Relaxed structures from a DFT study of the W vacancy at the coherent twin boundary on (112) in W (Im-3m)

They can include metastable forms and reference structures, such as a clean host or a free molecule. Learned potentials proposed many of the starting structures, and made any amorphous part.

A guest at one site (W167), relaxed in r2SCAN with the slip held:
167
Lattice="0 -8.9631 0 8.2331 4.4815 0 0 0 36.4246" pbc="T T T"
W 0.913 -6.722 1.224
W 3.662 -6.722 1.224
W 0.915 -2.241 1.225
W 3.658 -2.241 1.225
W 6.405 -2.241 1.228
W 6.406 2.241 1.223
W 0.006 -4.481 2.522
W 2.748 -4.48 2.516
W 5.492 -4.478 2.518
W 0.006 0 2.522
W 2.748 -0.002 2.516
W 5.492 -0.004 2.518
W 1.839 -6.722 3.813
W 1.833 -2.241 3.822
W 4.579 -2.241 3.82
W 7.326 -2.241 3.821
W 4.578 2.241 3.817
W 7.32 2.241 3.814
W 0.923 -4.482 5.099
W 3.669 -4.482 5.101
W 6.413 -4.48 5.1
W 0.923 0.001 5.099
W 3.669 0.001 5.101
W 6.413 -0.002 5.1
W 0.01 -6.722 6.424
W 2.726 -6.722 6.402
W 2.73 -2.241 6.412
W 5.486 -2.241 6.401
W 5.487 2.241 6.404
W 8.227 2.241 6.398
W 1.827 -4.506 7.678
W 4.572 -4.484 7.654
W 7.332 -4.473 7.673
W 1.827 0.025 7.678
W 4.572 0.002 7.654
W 7.332 -0.008 7.673
W 3.538 -6.722 9.022
W 0.886 -2.241 9.022
W 3.696 -2.241 9.022
W 6.434 -2.241 9.022
W 6.364 2.241 9.022
W 1.827 -4.506 10.366
W 4.572 -4.484 10.391
W 7.332 -4.473 10.372
W 1.827 0.025 10.366
W 4.572 0.002 10.391
W 7.332 -0.008 10.372
W 0.01 -6.722 11.621
W 2.726 -6.722 11.643
W 2.73 -2.241 11.633
W 5.486 -2.241 11.643
W 5.487 2.241 11.641
W 8.227 2.241 11.647
W 0.923 -4.482 12.945
W 3.669 -4.482 12.944
W 6.413 -4.48 12.945
W 0.923 0.001 12.945
W 3.669 0.001 12.944
W 6.413 -0.002 12.945
W 1.839 -6.722 14.231
W 1.833 -2.241 14.223
W 4.579 -2.241 14.225
W 7.326 -2.241 14.224
W 4.578 2.241 14.227
W 7.32 2.241 14.231
W 0.006 -4.481 15.523
W 2.748 -4.48 15.529
W 5.492 -4.478 15.527
W 0.006 0 15.523
W 2.748 -0.002 15.529
W 5.492 -0.004 15.527
W 0.913 -6.722 16.821
W 3.662 -6.722 16.82
W 0.915 -2.241 16.819
W 3.658 -2.241 16.82
W 6.405 -2.241 16.817
W 6.406 2.241 16.821
W 1.83 -4.482 18.116
W 4.575 -4.481 18.117
W 7.318 -4.482 18.118
W 1.83 0 18.116
W 4.575 -0.001 18.117
W 7.318 0.001 18.118
W 2.742 -6.722 19.413
W 2.742 -2.241 19.413
W 5.487 -2.241 19.412
W 8.231 -2.241 19.412
W 5.486 2.241 19.415
W 8.232 2.241 19.413
W 0.911 -4.481 20.711
W 3.655 -4.482 20.71
W 6.401 -4.482 20.71
W 0.911 0 20.711
W 3.655 0 20.71
W 6.401 0.001 20.71
W 1.823 -6.722 22.008
W 1.824 -2.241 22.008
W 4.568 -2.241 22.007
W 7.312 -2.241 22.008
W 4.568 2.241 22.007
W 7.312 2.241 22.008
W 2.735 -4.482 23.296
W 5.48 -4.482 23.297
W 8.224 -4.482 23.296
W 2.735 0 23.296
W 5.48 0 23.297
W 8.224 0 23.296
W 0.919 -6.722 24.597
W 3.663 -6.722 24.598
W 0.919 -2.241 24.597
W 3.663 -2.241 24.598
W 6.408 -2.241 24.597
W 6.408 2.241 24.597
W 1.828 -4.481 25.863
W 4.573 -4.482 25.862
W 7.317 -4.482 25.863
W 1.828 0 25.863
W 4.573 0 25.862
W 7.317 0 25.863
W 0.022 -6.722 27.235
W 2.768 -6.722 27.235
W 0.022 -2.241 27.235
W 2.768 -2.241 27.235
W 5.512 -2.241 27.235
W 5.511 2.241 27.235
W 1.828 -4.481 28.607
W 4.573 -4.482 28.607
W 7.317 -4.482 28.606
W 1.828 0 28.607
W 4.573 0 28.607
W 7.317 0 28.606
W 0.919 -6.722 29.872
W 3.663 -6.722 29.872
W 0.919 -2.241 29.872
W 3.663 -2.241 29.872
W 6.408 -2.241 29.872
W 6.408 2.241 29.872
W 2.735 -4.482 31.173
W 5.48 -4.482 31.173
W 8.224 -4.482 31.173
W 2.735 0 31.173
W 5.48 0 31.173
W 8.224 0 31.173
W 1.823 -6.722 32.462
W 1.824 -2.241 32.461
W 4.568 -2.241 32.462
W 7.312 -2.241 32.461
W 4.568 2.241 32.462
W 7.312 2.241 32.462
W 0.911 -4.481 33.758
W 3.655 -4.482 33.759
W 6.401 -4.482 33.759
W 0.911 0 33.758
W 3.655 0 33.759
W 6.401 0.001 33.759
W 2.742 -6.722 35.056
W 2.742 -2.241 35.056
W 5.487 -2.241 35.057
W 8.231 -2.241 35.057
W 5.486 2.241 35.055
W 8.232 2.241 35.056
W 1.83 -4.482 36.353
W 4.575 -4.481 36.352
W 7.318 -4.482 36.351
W 1.83 0 36.353
W 4.575 -0.001 36.352
W 7.318 0.001 36.351

A guest at one site (W167), relaxed in r2SCAN with the slip held:
167
Lattice="0 -8.9631 0 8.2331 4.4815 0 0 0 36.4246" pbc="T T T"
W 0.92 -6.721 1.233
W 3.662 -6.722 1.23
W 0.92 -2.242 1.233
W 3.662 -2.241 1.23
W 6.408 -2.245 1.23
W 6.408 2.245 1.23
W 0.001 -4.482 2.523
W 2.746 -4.482 2.533
W 5.492 -4.482 2.529
W 0.011 0 2.538
W 2.75 0 2.522
W 5.487 0 2.531
W 1.838 -6.724 3.827
W 1.838 -2.239 3.827
W 4.581 -2.238 3.82
W 7.323 -2.239 3.818
W 4.581 2.238 3.82
W 7.323 2.239 3.818
W 0.915 -4.482 5.106
W 3.665 -4.482 5.112
W 6.413 -4.482 5.109
W 0.93 0 5.128
W 3.641 0 5.131
W 6.414 0 5.109
W 0.002 -6.744 6.404
W 2.727 -6.744 6.423
W 0.002 -2.219 6.404
W 2.727 -2.219 6.423
W 5.478 -2.237 6.396
W 5.478 2.237 6.396
W 1.826 -4.482 7.638
W 4.606 -4.482 7.666
W 7.359 -4.482 7.651
W 4.538 0 7.658
W 7.297 0 7.667
W 0.903 -6.726 9.014
W 3.647 -6.714 8.997
W 0.903 -2.237 9.014
W 3.647 -2.249 8.997
W 6.399 -2.246 9.021
W 6.399 2.246 9.021
W 1.851 0 10.253
W 1.839 -4.482 10.373
W 4.575 -4.482 10.387
W 7.34 -4.482 10.373
W 4.586 0 10.369
W 7.335 0 10.384
W 0.009 -6.725 11.627
W 2.745 -6.732 11.637
W 0.009 -2.238 11.627
W 2.745 -2.231 11.637
W 5.491 -2.242 11.644
W 5.491 2.242 11.644
W 0.929 -4.482 12.937
W 3.667 -4.482 12.937
W 6.417 -4.482 12.94
W 0.93 0 12.909
W 3.668 0 12.917
W 6.421 0 12.939
W 1.839 -6.724 14.219
W 1.839 -2.239 14.219
W 4.583 -2.239 14.226
W 7.329 -2.243 14.225
W 4.583 2.239 14.226
W 7.329 2.243 14.225
W 0.006 -4.482 15.522
W 2.748 -4.482 15.52
W 5.492 -4.482 15.521
W 0.008 0 15.518
W 2.746 0 15.517
W 5.492 0 15.519
W 0.917 -6.722 16.817
W 3.66 -6.723 16.817
W 0.917 -2.241 16.817
W 3.66 -2.24 16.817
W 6.406 -2.242 16.817
W 6.406 2.242 16.817
W 1.829 -4.482 18.115
W 4.573 -4.482 18.113
W 7.317 -4.482 18.112
W 1.829 0 18.113
W 4.574 0 18.113
W 7.317 0 18.114
W 2.742 -6.723 19.411
W 2.742 -2.24 19.411
W 5.486 -2.241 19.412
W 8.23 -2.241 19.411
W 5.486 2.241 19.412
W 8.23 2.241 19.411
W 0.909 -4.482 20.708
W 3.653 -4.482 20.71
W 6.398 -4.482 20.709
W 0.909 0 20.709
W 3.653 0 20.709
W 6.398 0 20.709
W 1.82 -6.722 22.007
W 1.82 -2.241 22.007
W 4.564 -2.241 22.007
W 7.309 -2.24 22.008
W 4.564 2.241 22.007
W 7.309 2.24 22.008
W 2.73 -4.482 23.295
W 5.475 -4.482 23.295
W 8.219 -4.482 23.296
W 2.73 0 23.296
W 5.474 0 23.296
W 8.219 0 23.296
W 0.912 -6.722 24.598
W 3.656 -6.722 24.598
W 0.912 -2.241 24.598
W 3.656 -2.241 24.598
W 6.4 -2.241 24.598
W 6.4 2.241 24.598
W 1.82 -4.482 25.865
W 4.564 -4.482 25.864
W 7.308 -4.482 25.864
W 1.819 0 25.865
W 4.564 0 25.864
W 7.308 0 25.864
W 0.009 -6.722 27.238
W 2.754 -6.722 27.237
W 0.009 -2.241 27.238
W 2.754 -2.241 27.237
W 5.499 -2.24 27.238
W 5.499 2.24 27.238
W 1.823 -4.482 28.611
W 4.568 -4.482 28.609
W 7.313 -4.482 28.609
W 1.824 0 28.61
W 4.568 0 28.609
W 7.313 0 28.611
W 0.917 -6.722 29.876
W 3.661 -6.722 29.876
W 0.917 -2.241 29.876
W 3.661 -2.241 29.876
W 6.405 -2.241 29.876
W 6.405 2.241 29.876
W 2.736 -4.482 31.178
W 5.481 -4.482 31.178
W 8.224 -4.482 31.178
W 2.736 0 31.179
W 5.479 0 31.178
W 8.224 0 31.179
W 1.826 -6.722 32.467
W 1.826 -2.241 32.467
W 4.57 -2.241 32.467
W 7.315 -2.24 32.467
W 4.57 2.241 32.467
W 7.315 2.24 32.467
W 0.915 -4.482 33.766
W 3.658 -4.482 33.765
W 6.403 -4.482 33.767
W 0.915 0 33.767
W 3.658 0 33.766
W 6.403 0 33.765
W 0.002 -6.721 35.062
W 2.746 -6.722 35.063
W 0.002 -2.242 35.062
W 2.746 -2.241 35.063
W 5.491 -2.242 35.063
W 5.491 2.242 35.063
W 1.833 -4.482 36.36
W 4.575 -4.482 36.361
W 7.321 -4.482 36.362
W 1.83 0 36.361
W 4.578 0 36.359
W 7.32 0 36.359

A guest at one site (W167), relaxed in r2SCAN with the slip held:
167
Lattice="0 -8.9631 0 8.2331 4.4815 0 0 0 36.4246" pbc="T T T"
W 0.917 -6.722 1.223
W 3.655 -6.722 1.229
W 0.913 -2.241 1.23
W 3.659 -2.241 1.23
W 6.41 -2.241 1.242
W 6.402 2.241 1.224
W 0.006 -4.483 2.524
W 2.749 -4.483 2.515
W 5.49 -4.483 2.515
W 0.006 0.002 2.524
W 2.749 0.001 2.515
W 5.49 0.002 2.515
W 1.824 -6.722 3.827
W 1.833 -2.241 3.819
W 4.583 -2.241 3.818
W 7.334 -2.241 3.839
W 4.589 2.241 3.817
W 7.321 2.241 3.81
W 0.922 -4.489 5.106
W 3.667 -4.488 5.093
W 6.428 -4.462 5.102
W 0.922 0.007 5.106
W 3.667 0.006 5.093
W 6.428 -0.019 5.102
W 2.72 -6.722 6.384
W 0.001 -2.241 6.388
W 2.761 -2.241 6.395
W 5.504 -2.241 6.389
W 5.487 2.241 6.394
W 1.835 -4.498 7.629
W 4.603 -4.477 7.65
W 7.356 -4.438 7.638
W 1.835 0.017 7.629
W 4.603 -0.005 7.65
W 7.356 -0.044 7.638
W 0.896 -6.722 8.974
W 3.651 -6.722 9.008
W 0.897 -2.241 9.006
W 3.637 -2.241 9.013
W 6.39 -2.241 9.008
W 6.393 2.241 9.01
W 1.824 -4.49 10.371
W 4.57 -4.483 10.386
W 7.314 -4.49 10.368
W 1.824 0.008 10.371
W 4.57 0.001 10.386
W 7.314 0.008 10.368
W 2.735 -6.722 11.64
W 2.733 -2.241 11.642
W 5.483 -2.241 11.646
W 8.22 -2.241 11.624
W 5.482 2.241 11.644
W 8.229 2.241 11.639
W 0.92 -4.483 12.939
W 3.664 -4.481 12.942
W 6.412 -4.481 12.941
W 0.92 0.001 12.939
W 3.664 -0.001 12.942
W 6.412 0 12.941
W 1.832 -6.722 14.226
W 1.834 -2.241 14.229
W 4.578 -2.241 14.229
W 7.323 -2.241 14.228
W 4.578 2.241 14.231
W 7.323 2.241 14.229
W 0.003 -4.482 15.526
W 2.747 -4.48 15.527
W 5.491 -4.481 15.526
W 0.003 0 15.526
W 2.747 -0.001 15.527
W 5.491 0 15.526
W 0.917 -6.722 16.823
W 3.661 -6.722 16.823
W 0.916 -2.241 16.823
W 3.661 -2.241 16.823
W 6.405 -2.241 16.823
W 6.406 2.241 16.823
W 1.832 -4.482 18.119
W 4.576 -4.482 18.12
W 7.32 -4.481 18.119
W 1.832 0 18.119
W 4.576 0.001 18.12
W 7.32 0 18.119
W 0.002 -6.722 19.416
W 2.745 -6.722 19.416
W 0.002 -2.241 19.416
W 2.746 -2.241 19.416
W 5.49 -2.241 19.416
W 5.49 2.241 19.416
W 0.915 -4.481 20.713
W 3.659 -4.482 20.713
W 6.404 -4.481 20.713
W 0.915 0 20.713
W 3.659 0 20.713
W 6.404 0 20.713
W 1.827 -6.722 22.01
W 1.827 -2.241 22.011
W 4.571 -2.241 22.01
W 7.316 -2.241 22.011
W 4.571 2.241 22.01
W 7.316 2.241 22.011
W 2.738 -4.482 23.299
W 5.483 -4.481 23.299
W 8.227 -4.482 23.299
W 2.738 0 23.299
W 5.483 0 23.299
W 8.227 0 23.299
W 0.92 -6.722 24.601
W 3.665 -6.722 24.601
W 0.92 -2.241 24.601
W 3.664 -2.241 24.601
W 6.409 -2.241 24.601
W 6.409 2.241 24.601
W 1.829 -4.481 25.867
W 4.573 -4.482 25.867
W 7.317 -4.481 25.867
W 1.829 0 25.867
W 4.573 0 25.867
W 7.317 0 25.867
W 0.015 -6.722 27.238
W 2.759 -6.722 27.238
W 0.015 -2.241 27.24
W 2.76 -2.241 27.239
W 5.504 -2.241 27.239
W 5.504 2.241 27.239
W 1.82 -4.482 28.611
W 4.565 -4.482 28.61
W 7.309 -4.482 28.611
W 1.82 0 28.611
W 4.565 0 28.61
W 7.309 0 28.611
W 0.912 -6.722 29.876
W 3.655 -6.722 29.876
W 0.912 -2.241 29.875
W 3.657 -2.241 29.876
W 6.401 -2.241 29.876
W 6.4 2.241 29.876
W 2.73 -4.481 31.177
W 5.474 -4.482 31.177
W 8.218 -4.482 31.177
W 2.73 0 31.177
W 5.474 0.001 31.177
W 8.218 0 31.177
W 1.818 -6.722 32.466
W 1.818 -2.241 32.466
W 4.563 -2.241 32.468
W 7.307 -2.241 32.467
W 4.563 2.241 32.465
W 7.308 2.241 32.466
W 0.908 -4.482 33.764
W 3.653 -4.481 33.764
W 6.397 -4.483 33.763
W 0.908 0 33.764
W 3.653 -0.001 33.764
W 6.397 0.001 33.763
W 2.743 -6.722 35.061
W 2.739 -2.241 35.061
W 5.485 -2.241 35.064
W 8.226 -2.241 35.062
W 5.486 2.241 35.06
W 8.229 2.241 35.06
W 1.829 -4.481 36.355
W 4.575 -4.477 36.354
W 7.319 -4.482 36.358
W 1.829 -0.001 36.355
W 4.575 -0.005 36.354
W 7.319 0 36.358

A guest at one site (W167), relaxed in r2SCAN with the slip held:
167
Lattice="0 -8.9631 0 8.2331 4.4815 0 0 0 36.4246" pbc="T T T"
W 3.636 -6.722 1.21
W 0.917 -2.241 1.211
W 3.682 -2.241 1.219
W 6.433 -2.241 1.213
W 6.384 2.241 1.203
W 0.012 -8.954 2.486
W 0.012 -4.491 2.486
W 2.737 -4.5 2.49
W 5.503 -4.477 2.502
W 2.737 0.018 2.49
W 5.503 -0.004 2.502
W 1.827 -6.722 3.766
W 1.844 -2.241 3.793
W 4.575 -2.241 3.789
W 7.342 -2.241 3.771
W 4.578 2.241 3.786
W 7.331 2.241 3.779
W 0.923 -4.484 5.068
W 3.672 -4.479 5.077
W 6.413 -4.481 5.078
W 0.923 0.002 5.068
W 3.672 -0.002 5.077
W 6.413 -0.001 5.078
W 2.734 -6.722 6.359
W 0 -2.241 6.367
W 2.743 -2.241 6.374
W 5.492 -2.241 6.368
W 8.228 -2.241 6.377
W 5.487 2.241 6.365
W 1.833 -4.48 7.632
W 4.574 -4.485 7.637
W 7.322 -4.484 7.639
W 1.833 -0.001 7.632
W 4.574 0.004 7.637
W 7.322 0.002 7.639
W 0.904 -6.722 9.007
W 3.646 -6.722 8.998
W 0.905 -2.241 9.008
W 3.647 -2.241 9.009
W 6.391 -2.241 9.006
W 6.393 2.241 9.005
W 1.838 -4.482 10.38
W 4.584 -4.481 10.38
W 7.326 -4.481 10.381
W 1.838 0 10.38
W 4.584 0 10.38
W 7.326 -0.001 10.381
W 0.001 -6.722 11.646
W 2.745 -6.722 11.643
W -0.001 -2.241 11.645
W 2.744 -2.241 11.645
W 5.489 -2.241 11.645
W 5.488 2.241 11.643
W 0.927 -4.482 12.947
W 3.671 -4.482 12.947
W 6.415 -4.481 12.948
W 0.927 0.001 12.947
W 3.671 0 12.947
W 6.415 0 12.948
W 1.837 -6.722 14.236
W 1.836 -2.241 14.235
W 4.581 -2.241 14.235
W 7.325 -2.241 14.235
W 4.581 2.241 14.235
W 7.325 2.241 14.235
W 0.004 -4.482 15.534
W 2.748 -4.482 15.533
W 5.493 -4.482 15.533
W 0.004 0 15.534
W 2.748 0 15.533
W 5.493 0 15.533
W 0.916 -6.722 16.829
W 3.66 -6.722 16.83
W 0.916 -2.241 16.829
W 3.66 -2.241 16.83
W 6.405 -2.241 16.83
W 6.405 2.241 16.83
W 1.829 -4.482 18.126
W 4.574 -4.482 18.126
W 7.318 -4.481 18.126
W 1.829 0 18.126
W 4.574 0 18.126
W 7.318 0 18.126
W 2.742 -6.722 19.423
W 2.743 -2.241 19.423
W 5.487 -2.241 19.423
W 8.231 -2.241 19.423
W 5.487 2.241 19.423
W 8.231 2.241 19.423
W 0.91 -4.481 20.72
W 3.655 -4.481 20.72
W 6.399 -4.482 20.72
W 0.91 0 20.72
W 3.655 0 20.72
W 6.399 0 20.72
W 1.822 -6.722 22.018
W 1.822 -2.241 22.018
W 4.566 -2.241 22.018
W 7.311 -2.241 22.018
W 4.566 2.241 22.018
W 7.311 2.241 22.017
W 2.733 -4.482 23.306
W 5.477 -4.482 23.306
W 8.222 -4.481 23.305
W 2.733 0 23.306
W 5.477 0 23.306
W 8.222 0 23.305
W 0.914 -6.722 24.608
W 3.659 -6.722 24.607
W 0.914 -2.241 24.608
W 3.659 -2.241 24.608
W 6.404 -2.241 24.608
W 6.404 2.241 24.607
W 1.822 -4.482 25.873
W 4.567 -4.482 25.873
W 7.311 -4.481 25.873
W 1.822 0.001 25.873
W 4.567 0.001 25.873
W 7.311 0 25.873
W 0.012 -6.722 27.25
W 2.756 -6.722 27.246
W 0.011 -2.241 27.246
W 2.756 -2.241 27.247
W 5.501 -2.241 27.248
W 5.499 2.241 27.244
W 1.823 -4.481 28.619
W 4.568 -4.48 28.617
W 7.313 -4.483 28.617
W 1.823 -0.001 28.619
W 4.568 -0.001 28.617
W 7.313 0.001 28.617
W 0.913 -6.722 29.885
W 3.663 -6.722 29.883
W 0.917 -2.241 29.884
W 3.659 -2.241 29.885
W 6.404 -2.241 29.888
W 6.405 2.241 29.884
W 2.735 -4.481 31.183
W 5.481 -4.476 31.183
W 8.225 -4.481 31.187
W 2.735 -0.001 31.183
W 5.481 -0.005 31.183
W 8.225 0 31.187
W 1.826 -6.722 32.468
W 1.822 -2.241 32.476
W 4.567 -2.241 32.477
W 7.319 -2.241 32.486
W 4.563 2.241 32.475
W 7.311 2.241 32.469
W 0.914 -4.482 33.772
W 3.657 -4.483 33.763
W 6.398 -4.484 33.764
W 0.914 0.001 33.772
W 3.657 0.002 33.763
W 6.398 0.002 33.764
W 0.009 -6.722 35.08
W 2.725 -6.722 35.079
W 2.736 -2.241 35.069
W 5.488 -2.241 35.064
W 5.496 2.241 35.06
W 8.225 2.241 35.057
W 4.564 -4.486 36.345
W 4.564 0.004 36.345
W 1.821 -4.493 36.361
W 7.332 -4.461 36.357
W 1.821 0.012 36.361
W 7.332 -0.021 36.357

A guest at one site (W167), relaxed in r2SCAN with the slip held:
167
Lattice="0 -8.9631 0 8.2331 4.4815 0 0 0 36.4246" pbc="T T T"
W 0.923 -6.732 1.191
W 3.647 -6.741 1.195
W 0.923 -2.232 1.191
W 3.647 -2.222 1.195
W 6.415 -2.245 1.207
W 6.415 2.245 1.207
W 0.011 -4.482 2.483
W 2.754 -4.482 2.495
W 5.486 -4.482 2.492
W 0.02 0 2.473
W 2.734 0 2.472
W 5.491 0 2.487
W 1.834 -6.724 3.782
W 1.834 -2.239 3.782
W 4.582 -2.242 3.79
W 7.323 -2.242 3.791
W 4.582 2.242 3.79
W 7.323 2.242 3.791
W 0.927 -4.482 5.068
W 3.671 -4.482 5.075
W 6.418 -4.482 5.07
W 0.92 0 5.075
W 3.665 0 5.056
W 6.413 0 5.066
W 2.739 -6.723 6.369
W 2.739 -2.24 6.369
W 5.485 -2.236 6.375
W 8.23 -2.24 6.373
W 5.485 2.236 6.375
W 8.23 2.24 6.373
W 1.836 -4.482 7.637
W 4.577 -4.482 7.637
W 7.32 -4.482 7.637
W 1.837 0 7.632
W 4.577 0 7.634
W 7.326 0 7.636
W 0.904 -6.724 9.009
W 3.648 -6.722 9.01
W 0.904 -2.239 9.009
W 3.648 -2.241 9.01
W 6.391 -2.24 9.008
W 6.391 2.24 9.008
W 1.837 -4.482 10.382
W 4.582 -4.482 10.382
W 7.326 -4.482 10.382
W 1.838 0 10.38
W 4.583 0 10.381
W 7.327 0 10.381
W 0 -6.722 11.647
W 2.745 -6.722 11.647
W 0 -2.241 11.647
W 2.745 -2.241 11.647
W 5.489 -2.241 11.648
W 5.489 2.241 11.648
W 0.927 -4.482 12.95
W 3.671 -4.482 12.949
W 6.416 -4.482 12.949
W 0.927 0 12.949
W 3.671 0 12.949
W 6.416 0 12.95
W 1.837 -6.722 14.237
W 1.837 -2.241 14.237
W 4.582 -2.241 14.237
W 7.326 -2.241 14.237
W 4.582 2.241 14.237
W 7.326 2.241 14.237
W 0.005 -4.482 15.535
W 2.749 -4.482 15.536
W 5.493 -4.482 15.535
W 0.005 0 15.535
W 2.749 0 15.535
W 5.493 0 15.535
W 0.916 -6.722 16.832
W 3.661 -6.722 16.832
W 0.916 -2.241 16.832
W 3.661 -2.241 16.832
W 6.405 -2.241 16.832
W 6.405 2.241 16.832
W 1.83 -4.482 18.128
W 4.574 -4.482 18.129
W 7.318 -4.482 18.129
W 1.83 0 18.128
W 4.574 0 18.128
W 7.318 0 18.128
W 2.743 -6.722 19.425
W 2.743 -2.241 19.425
W 5.487 -2.241 19.425
W 8.231 -2.241 19.425
W 5.487 2.241 19.425
W 8.231 2.241 19.425
W 0.91 -4.482 20.721
W 3.654 -4.482 20.722
W 6.399 -4.482 20.722
W 0.91 0 20.722
W 3.655 0 20.722
W 6.399 0 20.722
W 1.822 -6.722 22.02
W 1.822 -2.241 22.02
W 4.566 -2.241 22.02
W 7.311 -2.241 22.02
W 4.566 2.241 22.02
W 7.311 2.241 22.02
W 2.732 -4.482 23.307
W 5.477 -4.482 23.307
W 8.221 -4.482 23.308
W 2.732 0 23.308
W 5.477 0 23.308
W 8.221 0 23.308
W 0.914 -6.722 24.61
W 3.659 -6.722 24.61
W 0.914 -2.241 24.61
W 3.659 -2.241 24.61
W 6.403 -2.24 24.609
W 6.403 2.24 24.609
W 1.822 -4.482 25.875
W 4.566 -4.482 25.876
W 7.309 -4.482 25.876
W 1.821 0 25.877
W 4.566 0 25.875
W 7.31 0 25.875
W 0.011 -6.722 27.247
W 2.755 -6.724 27.248
W 0.011 -2.241 27.247
W 2.755 -2.239 27.248
W 5.501 -2.242 27.249
W 5.501 2.242 27.249
W 1.823 -4.482 28.62
W 4.566 -4.482 28.621
W 7.315 -4.482 28.623
W 1.823 0 28.625
W 4.572 0 28.62
W 7.315 0 28.62
W 0.92 -6.723 29.888
W 3.662 -6.721 29.883
W 0.92 -2.24 29.888
W 3.662 -2.242 29.883
W 6.407 -2.246 29.882
W 6.407 2.246 29.882
W 2.732 -4.482 31.189
W 5.479 -4.482 31.191
W 8.227 -4.482 31.201
W 2.739 0 31.182
W 5.474 0 31.187
W 8.222 0 31.182
W 1.825 -6.724 32.475
W 1.825 -2.239 32.475
W 4.569 -2.24 32.466
W 7.31 -2.239 32.467
W 4.569 2.24 32.466
W 7.31 2.239 32.467
W 0.905 -4.482 33.762
W 3.649 -4.482 33.774
W 6.402 -4.482 33.77
W 0.925 0 33.785
W 3.639 0 33.784
W 6.406 0 33.765
W 0.012 -6.741 35.062
W 2.736 -6.732 35.066
W 0.012 -2.222 35.062
W 2.736 -2.232 35.066
W 5.477 -2.237 35.05
W 5.477 2.237 35.05
W 1.83 -4.482 36.341
W 4.595 -4.482 36.348
W 7.344 -4.482 36.342
W 4.548 0 36.34
W 7.297 0 36.334
